Relaxed structures from a DFT study of hexafluoroacetylacetone (enol) adsorbed on 4H-SiC(0001), with one H on each top Si atom

They can include metastable forms and reference structures, such as a clean host or a free molecule. Learned potentials proposed many of the starting structures, and made any amorphous part.

A slab (C53F6H26O2Si48), relaxed in r2SCAN+rVV10 with the first 36 atoms held:
135
Lattice="10.6518 0 0 -5.3259 9.2248 0 0 0 32" pbc="T T F"
H 0 0 5
H 5.326 0 5
H 2.663 1.537 5
H 7.989 1.537 5
H 0 3.075 5
H 5.326 3.075 5
H -2.663 4.612 5
H 2.663 4.612 5
H 0 6.15 5
H 5.326 6.15 5
H -2.663 7.687 5
H 2.663 7.687 5
C 0 0 6.098
C 5.326 0 6.098
C 2.663 1.537 6.098
C 7.989 1.537 6.098
C 0 3.075 6.098
C 5.326 3.075 6.098
C -2.663 4.612 6.098
C 2.663 4.612 6.098
C 0 6.15 6.098
C 5.326 6.15 6.098
C -2.663 7.687 6.098
C 2.663 7.687 6.098
Si 3.551 0 6.729
Si 8.877 0 6.729
Si 0.888 1.537 6.729
Si 6.213 1.537 6.729
Si -1.775 3.075 6.729
Si 3.551 3.075 6.729
Si 0.888 4.612 6.729
Si 6.213 4.612 6.729
Si -1.775 6.15 6.729
Si 3.551 6.15 6.729
Si -4.438 7.687 6.729
Si 0.888 7.687 6.729
C 3.551 0 8.617
C 8.877 0 8.617
C 0.888 1.537 8.617
C 6.214 1.537 8.617
C -1.775 3.075 8.617
C 3.551 3.075 8.617
C 0.888 4.612 8.617
C 6.214 4.612 8.617
C -1.775 6.15 8.617
C 3.551 6.15 8.617
C -4.438 7.687 8.617
C 0.888 7.687 8.617
Si 0 0 9.246
Si 5.326 0 9.246
Si 2.663 1.537 9.246
Si 7.989 1.537 9.245
Si 0 3.075 9.246
Si 5.326 3.075 9.246
Si -2.663 4.613 9.245
Si 2.663 4.612 9.246
Si 0 6.15 9.246
Si 5.326 6.15 9.246
Si -2.663 7.687 9.246
Si 2.663 7.687 9.246
C 0 0 11.13
C 5.326 0 11.129
C 2.663 1.537 11.129
C 7.989 1.537 11.129
C 0 3.075 11.129
C 5.326 3.075 11.129
C -2.663 4.613 11.129
C 2.663 4.612 11.13
C 0 6.15 11.129
C 5.326 6.15 11.13
C -2.663 7.687 11.13
C 2.663 7.687 11.129
Si 1.776 0 11.764
Si 7.101 -0.001 11.763
Si -0.887 1.537 11.763
Si 4.438 1.537 11.763
Si 1.776 3.075 11.764
Si 7.102 3.075 11.761
Si -0.887 4.613 11.764
Si 4.438 4.613 11.765
Si -3.55 6.15 11.764
Si 1.775 6.15 11.764
Si -0.888 7.687 11.765
Si 4.438 7.687 11.765
C 1.776 0 13.656
C 7.101 -0.001 13.655
C -0.887 1.537 13.656
C 4.438 1.538 13.655
C 1.775 3.074 13.656
C 7.103 3.075 13.653
C -0.888 4.613 13.657
C 4.438 4.613 13.659
C -3.55 6.15 13.657
C 1.775 6.15 13.655
C -0.887 7.688 13.657
C 4.438 7.687 13.656
Si 0.001 -0.001 14.274
Si 5.326 0.001 14.272
Si 2.663 1.538 14.274
Si 7.989 1.536 14.264
Si 0.001 3.075 14.274
Si 5.327 3.074 14.266
Si -2.663 4.612 14.271
Si 2.661 4.612 14.275
Si 0.001 6.15 14.275
Si 5.326 6.151 14.276
Si -2.663 7.688 14.274
Si 2.663 7.686 14.276
H 0.007 -0.001 15.762
H 5.327 0.006 15.763
H 2.667 1.539 15.765
H 7.985 1.539 15.755
H 0 3.078 15.764
H 5.337 3.067 15.755
H 2.653 4.612 15.763
H 7.985 4.606 15.764
H 0.001 6.15 15.765
H 5.33 6.156 15.765
H -2.663 7.687 15.765
H 2.658 7.688 15.765
F 4.315 4.548 17.868
F -0.914 1.609 17.985
F 3.842 8.742 18.066
O 6.614 0.212 18.33
H 5.268 1.075 18.352
C 7.448 1.116 18.442
O 4.822 1.981 18.426
C 7.125 2.503 18.519
C 5.803 2.839 18.519
F 6.314 5.141 18.464
C 8.931 0.718 18.583
H 7.89 3.259 18.592
C 5.326 4.271 18.694
F 9.253 0.689 19.889
F 4.894 4.453 19.951

A slab (C53F6H26O2Si48), relaxed in r2SCAN+rVV10 with the first 36 atoms held:
135
Lattice="10.6518 0 0 -5.3259 9.2248 0 0 0 32" pbc="T T F"
H 0 0 5
H 5.326 0 5
H 2.663 1.537 5
H 7.989 1.537 5
H 0 3.075 5
H 5.326 3.075 5
H -2.663 4.612 5
H 2.663 4.612 5
H 0 6.15 5
H 5.326 6.15 5
H -2.663 7.687 5
H 2.663 7.687 5
C 0 0 6.098
C 5.326 0 6.098
C 2.663 1.537 6.098
C 7.989 1.537 6.098
C 0 3.075 6.098
C 5.326 3.075 6.098
C -2.663 4.612 6.098
C 2.663 4.612 6.098
C 0 6.15 6.098
C 5.326 6.15 6.098
C -2.663 7.687 6.098
C 2.663 7.687 6.098
Si 3.551 0 6.729
Si 8.877 0 6.729
Si 0.888 1.537 6.729
Si 6.213 1.537 6.729
Si -1.775 3.075 6.729
Si 3.551 3.075 6.729
Si 0.888 4.612 6.729
Si 6.213 4.612 6.729
Si -1.775 6.15 6.729
Si 3.551 6.15 6.729
Si -4.438 7.687 6.729
Si 0.888 7.687 6.729
C 3.551 0 8.617
C 8.877 0 8.617
C 0.888 1.537 8.617
C 6.213 1.537 8.617
C -1.776 3.075 8.617
C 3.551 3.075 8.617
C 0.888 4.612 8.617
C 6.213 4.612 8.617
C -1.775 6.15 8.617
C 3.551 6.15 8.617
C -4.438 7.687 8.617
C 0.888 7.687 8.617
Si 0 -0.001 9.246
Si 5.326 0 9.246
Si 2.663 1.537 9.245
Si 7.989 1.537 9.246
Si 0 3.075 9.245
Si 5.326 3.075 9.246
Si -2.663 4.612 9.246
Si 2.663 4.612 9.246
Si 0 6.15 9.245
Si 5.326 6.149 9.246
Si -2.663 7.687 9.246
Si 2.663 7.687 9.246
C 0 -0.001 11.129
C 5.325 0 11.13
C 2.663 1.537 11.129
C 7.988 1.537 11.129
C -0.001 3.074 11.129
C 5.326 3.075 11.13
C -2.664 4.612 11.129
C 2.663 4.612 11.129
C 0 6.15 11.129
C 5.326 6.149 11.13
C -2.663 7.687 11.129
C 2.663 7.687 11.129
Si 1.775 -0.001 11.764
Si 7.101 -0.001 11.764
Si 4.438 1.537 11.764
Si 9.763 1.536 11.763
Si 1.775 3.074 11.761
Si 7.101 3.075 11.765
Si -0.888 4.612 11.762
Si 4.439 4.612 11.765
Si -3.551 6.149 11.764
Si 1.775 6.15 11.763
Si -0.888 7.687 11.764
Si 4.438 7.687 11.764
C 1.775 -0.001 13.657
C 4.438 1.537 13.657
C 9.763 1.536 13.656
C 1.774 3.074 13.653
C 7.101 3.075 13.656
C -0.888 4.613 13.654
C 4.438 4.612 13.659
C -3.551 6.15 13.655
C 1.775 6.15 13.654
C -0.888 7.686 13.657
C 4.438 7.687 13.656
C 1.774 9.223 13.655
Si 0 -0.001 14.274
Si 5.326 -0.001 14.274
Si 2.662 1.537 14.272
Si 7.987 1.536 14.273
Si -0.002 3.075 14.263
Si 5.327 3.074 14.276
Si -2.664 4.613 14.276
Si 2.661 4.611 14.266
Si 0 6.149 14.271
Si 5.326 6.151 14.275
Si -2.663 7.686 14.275
Si 2.663 7.687 14.275
H 5.326 0 15.765
H 2.659 1.544 15.764
H 7.984 1.531 15.761
H 0.002 3.077 15.755
H 5.329 3.069 15.765
H -2.66 4.616 15.765
H 2.649 4.606 15.755
H 0.004 6.146 15.762
H 5.33 6.157 15.764
H -2.663 7.686 15.765
H 2.661 7.683 15.765
H -5.324 9.224 15.764
F 4.371 4.744 17.874
F 9.762 1.524 17.994
F 8.237 3.066 18.058
O -0.534 4.93 18.323
H 0.884 5.659 18.344
C -0.171 3.755 18.441
O 1.892 5.593 18.42
F 3.881 2.719 18.475
C 1.191 3.339 18.523
C 2.144 4.316 18.52
H 1.461 2.299 18.601
C -1.26 2.673 18.583
C 3.622 4.011 18.7
F 9.198 2.416 19.889
F 3.992 4.298 19.957

A slab (C53F6H26O2Si48), relaxed in r2SCAN+rVV10 with the first 36 atoms held:
135
Lattice="10.6518 0 0 -5.3259 9.2248 0 0 0 32" pbc="T T F"
H 0 0 5
H 5.326 0 5
H 2.663 1.537 5
H 7.989 1.537 5
H 0 3.075 5
H 5.326 3.075 5
H -2.663 4.612 5
H 2.663 4.612 5
H 0 6.15 5
H 5.326 6.15 5
H -2.663 7.687 5
H 2.663 7.687 5
C 0 0 6.098
C 5.326 0 6.098
C 2.663 1.537 6.098
C 7.989 1.537 6.098
C 0 3.075 6.098
C 5.326 3.075 6.098
C -2.663 4.612 6.098
C 2.663 4.612 6.098
C 0 6.15 6.098
C 5.326 6.15 6.098
C -2.663 7.687 6.098
C 2.663 7.687 6.098
Si 3.551 0 6.729
Si 8.877 0 6.729
Si 0.888 1.537 6.729
Si 6.213 1.537 6.729
Si -1.775 3.075 6.729
Si 3.551 3.075 6.729
Si 0.888 4.612 6.729
Si 6.213 4.612 6.729
Si -1.775 6.15 6.729
Si 3.551 6.15 6.729
Si -4.438 7.687 6.729
Si 0.888 7.687 6.729
C 3.551 0 8.617
C 8.877 0 8.617
C 0.888 1.537 8.617
C 6.214 1.537 8.617
C -1.775 3.075 8.617
C 3.551 3.075 8.617
C 0.888 4.612 8.617
C 6.214 4.612 8.617
C -1.775 6.15 8.617
C 3.551 6.149 8.617
C -4.438 7.687 8.617
C 0.888 7.687 8.617
Si 0 -0.001 9.246
Si 5.326 -0.001 9.245
Si 2.663 1.537 9.246
Si 7.989 1.537 9.246
Si 0 3.075 9.246
Si 5.326 3.075 9.245
Si -2.663 4.612 9.246
Si 2.663 4.612 9.246
Si 0 6.149 9.246
Si 5.326 6.15 9.246
Si -2.663 7.687 9.246
Si 2.663 7.687 9.246
C 0 -0.001 11.13
C 5.326 -0.001 11.128
C 2.663 1.537 11.129
C 7.989 1.537 11.129
C 0 3.075 11.129
C 5.326 3.075 11.129
C -2.663 4.612 11.129
C 2.663 4.612 11.13
C 0 6.149 11.13
C 5.326 6.149 11.129
C -2.663 7.687 11.13
C 2.663 7.686 11.129
Si 1.775 -0.001 11.765
Si 7.102 -0.001 11.763
Si -0.888 1.537 11.764
Si 4.438 1.537 11.76
Si 1.775 3.075 11.764
Si 7.102 3.075 11.763
Si -0.887 4.612 11.765
Si 4.439 4.612 11.764
Si -3.551 6.15 11.764
Si 1.776 6.149 11.765
Si -0.887 7.687 11.763
Si 4.438 7.687 11.765
C 1.775 -0.001 13.659
C 7.101 -0.001 13.654
C -0.888 1.537 13.655
C 4.438 1.537 13.651
C 1.775 3.075 13.657
C 7.102 3.075 13.655
C -0.887 4.612 13.657
C 4.439 4.612 13.657
C 1.776 6.149 13.658
C -3.551 6.15 13.655
C -0.887 7.687 13.655
C 4.438 7.686 13.657
Si 5.326 0 14.267
Si 10.65 0 14.276
Si 2.664 1.538 14.267
Si 7.989 1.536 14.274
Si -0.001 3.074 14.276
Si 5.327 3.073 14.265
Si -2.663 4.613 14.274
Si 2.664 4.611 14.273
Si 0 6.15 14.274
Si 5.327 6.15 14.275
Si -2.662 7.686 14.276
Si 2.663 7.688 14.275
H 5.323 0.008 15.757
H 10.642 0.002 15.764
H 2.675 1.545 15.758
H 7.986 1.531 15.762
H 0.001 3.071 15.766
H 5.322 3.064 15.756
H -2.664 4.617 15.762
H 2.666 4.607 15.765
H 5.328 6.149 15.766
H -0.001 6.153 15.765
H -2.655 7.681 15.764
H 2.66 7.69 15.766
F -3.636 9.179 17.864
F 7.976 3.017 18.06
F 6.166 4.213 18.072
O 6.53 0.789 18.301
H -0.031 9.003 18.317
C 5.93 1.862 18.43
O -1.03 8.858 18.399
C 3.783 0.829 18.502
F 1.75 2.028 18.497
C 4.511 1.983 18.504
H 4.029 2.944 18.587
C 6.772 3.141 18.608
C 2.277 0.816 18.698
F 6.928 3.378 19.922
F 1.989 0.438 19.952

A slab (C53F6H26O2Si48), relaxed in r2SCAN+rVV10 with the first 36 atoms held:
135
Lattice="10.6518 0 0 -5.3259 9.2248 0 0 0 32" pbc="T T F"
H 0 0 5
H 5.326 0 5
H 2.663 1.537 5
H 7.989 1.537 5
H 0 3.075 5
H 5.326 3.075 5
H -2.663 4.612 5
H 2.663 4.612 5
H 0 6.15 5
H 5.326 6.15 5
H -2.663 7.687 5
H 2.663 7.687 5
C 0 0 6.098
C 5.326 0 6.098
C 2.663 1.537 6.098
C 7.989 1.537 6.098
C 0 3.075 6.098
C 5.326 3.075 6.098
C -2.663 4.612 6.098
C 2.663 4.612 6.098
C 0 6.15 6.098
C 5.326 6.15 6.098
C -2.663 7.687 6.098
C 2.663 7.687 6.098
Si 3.551 0 6.729
Si 8.877 0 6.729
Si 0.888 1.537 6.729
Si 6.213 1.537 6.729
Si -1.775 3.075 6.729
Si 3.551 3.075 6.729
Si 0.888 4.612 6.729
Si 6.213 4.612 6.729
Si -1.775 6.15 6.729
Si 3.551 6.15 6.729
Si -4.438 7.687 6.729
Si 0.888 7.687 6.729
C 3.551 0 8.617
C 8.877 0 8.617
C 0.888 1.537 8.617
C 6.214 1.538 8.617
C -1.775 3.075 8.617
C 3.551 3.075 8.617
C 0.888 4.612 8.617
C 6.214 4.612 8.617
C -1.775 6.15 8.617
C 3.551 6.15 8.617
C -4.438 7.687 8.617
C 0.888 7.688 8.617
Si 0 0 9.246
Si 5.326 0 9.246
Si 2.664 1.537 9.245
Si 7.989 1.538 9.246
Si 0 3.075 9.245
Si 5.326 3.075 9.246
Si -2.663 4.613 9.246
Si 2.664 4.613 9.245
Si 0 6.15 9.246
Si 5.326 6.15 9.247
Si -2.663 7.687 9.246
Si 2.663 7.688 9.246
C 0.001 0 11.129
C 5.327 0 11.13
C 2.664 1.537 11.128
C 7.989 1.538 11.129
C 0 3.075 11.128
C 5.326 3.075 11.13
C -2.663 4.613 11.129
C 2.664 4.613 11.129
C 0 6.15 11.129
C 5.327 6.15 11.13
C -2.662 7.687 11.13
C 2.664 7.688 11.13
Si 1.777 0 11.762
Si 7.102 0 11.765
Si -0.888 1.538 11.763
Si 4.439 1.538 11.764
Si 1.776 3.075 11.76
Si 7.102 3.075 11.764
Si -0.887 4.613 11.763
Si 4.439 4.613 11.764
Si -3.55 6.15 11.766
Si 1.776 6.151 11.764
Si -0.887 7.688 11.765
Si 4.439 7.688 11.765
C 1.777 0.001 13.654
C 7.102 0 13.658
C -0.887 1.538 13.655
C 4.439 1.538 13.657
C 1.776 3.074 13.651
C 7.102 3.076 13.655
C -0.887 4.613 13.655
C 4.438 4.613 13.657
C -3.55 6.15 13.659
C 1.776 6.151 13.654
C -0.887 7.688 13.657
C 4.439 7.688 13.658
Si 0.003 0.002 14.269
Si 5.327 0 14.275
Si 2.664 1.538 14.27
Si 7.989 1.539 14.275
Si 0.001 3.075 14.264
Si 5.327 3.076 14.275
Si -2.662 4.612 14.273
Si 2.661 4.613 14.266
Si 0.001 6.151 14.276
Si 5.326 6.15 14.277
Si -2.662 7.688 14.274
Si 2.663 7.687 14.277
H 0.016 0.007 15.759
H 5.325 0.001 15.766
H 2.658 1.542 15.762
H 7.989 1.546 15.764
H 0.008 3.074 15.754
H 5.331 3.075 15.764
H -2.657 4.609 15.765
H 2.65 4.607 15.753
H 0.002 6.148 15.765
H 5.323 6.15 15.768
H -2.664 7.692 15.765
H 2.662 7.683 15.767
F 9.065 0.189 17.921
F 3.681 3.47 18.038
H -0.816 3.735 18.162
O 0.492 4.664 18.177
F 3.001 5.523 18.222
O -1.223 2.816 18.28
C 1.354 3.813 18.415
C -0.214 2.018 18.502
C 1.089 2.418 18.557
H 1.88 1.709 18.743
C 2.804 4.283 18.651
F -4.929 8.969 18.676
C 10.013 0.584 18.773
F 9.516 0.491 20.016
F 3.069 4.242 19.97
